Relaxed surfaces of RbPB2O6 (Pna21)

Miller indices refer to the conventional cell with roughly a = 9.6 Å, b = 12.4 Å, c = 4.5 Å. A slab's termination, or an adsorbate's site, needn't be the most stable one. Unless it was free, the lattice is the bulk crystal's, which may come from another functional.

A (010) slab (8 B, 24 O, 4 P and 4 Rb atoms), relaxed in r2SCAN:
40
Lattice="4.4509 0 0 0 9.6464 0 0 0 28.0139" pbc="T T F"
O 4.185 9.201 7.966
Rb 2.252 1.787 8.436
P 0.101 9.118 9.394
O 1.598 8.763 9.61
O 4.372 0.949 9.945
O 3.77 8.154 10.321
O 1.537 4.387 10.616
B 2.395 5.467 10.745
B 2.347 8.071 10.671
B 0.181 4.189 10.836
O 3.764 5.259 10.757
O 1.909 6.72 10.853
O 4.154 2.958 11.095
B 0.159 1.608 11.246
O 1.592 1.533 11.569
O 2.134 8.747 11.994
O 3.869 0.913 12.312
P 2.361 0.56 12.51
Rb 4.423 7.146 13.141
O 2.022 0.646 13.951
O 2.022 5.469 14.063
Rb 4.423 2.322 14.873
P 2.361 5.384 15.503
O 3.869 5.736 15.702
O 2.134 3.923 16.02
O 1.592 6.357 16.445
B 0.159 6.431 16.768
O 4.154 7.782 16.919
O 1.909 1.897 17.161
B 0.181 9.012 17.178
O 3.764 0.436 17.257
B 2.395 0.644 17.269
B 2.347 3.248 17.343
O 1.537 9.21 17.398
O 3.77 3.33 17.693
O 4.372 5.772 18.069
O 1.598 3.939 18.404
P 0.101 4.295 18.62
Rb 2.252 6.61 19.578
O 4.185 4.378 20.047

A (120) slab (16 B, 48 O, 8 P and 8 Rb atoms), relaxed in r2SCAN:
80
Lattice="4.4509 0 0 0 22.9429 0 0 0 25.989" pbc="T T F"
O 3.751 19.494 7.68
B 3.082 20.475 8.028
Rb 4.304 4.932 8.064
O 2.093 3.188 8.35
O 1.936 6.693 8.403
O 2.227 21.359 8.402
Rb 1.646 17.701 8.501
O 3.784 8.281 8.737
O 2.24 0.736 8.84
O 1.481 9.199 8.828
B 0.136 9.354 8.986
P 2.311 7.866 9.226
P 2.454 2.19 9.374
O 4.02 10.532 9.393
B 2.529 22.411 9.431
O 3.949 22.209 9.733
O 3.953 2.328 9.784
B 0.054 11.656 9.994
O 1.409 11.84 10.063
O 3.965 17.215 10.132
O 3.633 12.562 10.552
O 1.682 2.305 10.727
O 2.305 7.765 10.718
B 2.262 12.734 10.663
O 1.766 22.142 10.664
B 0.26 2.176 11.022
P 0.269 22.326 11.074
O 1.757 13.755 11.384
O 1.414 16.14 11.359
P 4.36 16.543 11.398
O 0.04 0.813 11.641
O 3.598 15.236 11.725
B 2.171 15.002 11.945
O 4.279 3.111 12.027
O 4.375 21.315 12.109
Rb 0.113 7.98 12.451
Rb 2.161 19.632 12.456
O 4.149 17.546 12.58
B 0.307 4.199 12.659
O 1.674 4.361 12.804
O 3.899 5.143 13.185
B 2.532 5.305 13.33
O 1.924 14.901 13.409
Rb 2.339 1.524 13.539
Rb 4.386 12.815 13.533
O 2.15 11.132 13.88
O 2.053 6.393 13.962
B 4.397 17.445 14.044
O 2.266 8.691 14.348
O 1.372 17.21 14.264
P 2.134 15.904 14.591
O 3.639 16.307 14.63
O 3.982 18.692 14.605
P 2.495 10.121 14.915
B 2.485 7.328 14.967
O 0.08 1.739 15.271
O 3.907 7.199 15.262
O 3.992 10.305 15.325
B 0.036 19.713 15.326
O 1.407 19.885 15.437
O 1.74 15.232 15.857
O 3.634 20.607 15.926
B 2.279 20.791 15.995
O 1.728 7.176 16.205
O 1.724 10.238 16.256
P 0.229 7.314 16.615
B 0.303 10.036 16.558
O 1.794 21.914 16.596
P 0.085 1.638 16.763
B 2.362 0.15 17.003
O 0.014 8.768 17.149
O 3.706 0.305 17.161
O 1.559 1.223 17.252
Rb 3.871 14.745 17.488
O 4.161 2.811 17.586
O 4.318 6.316 17.639
O 0.002 11.088 17.587
Rb 2.078 4.572 17.925
B 0.857 11.971 17.961
O 1.525 12.953 18.309
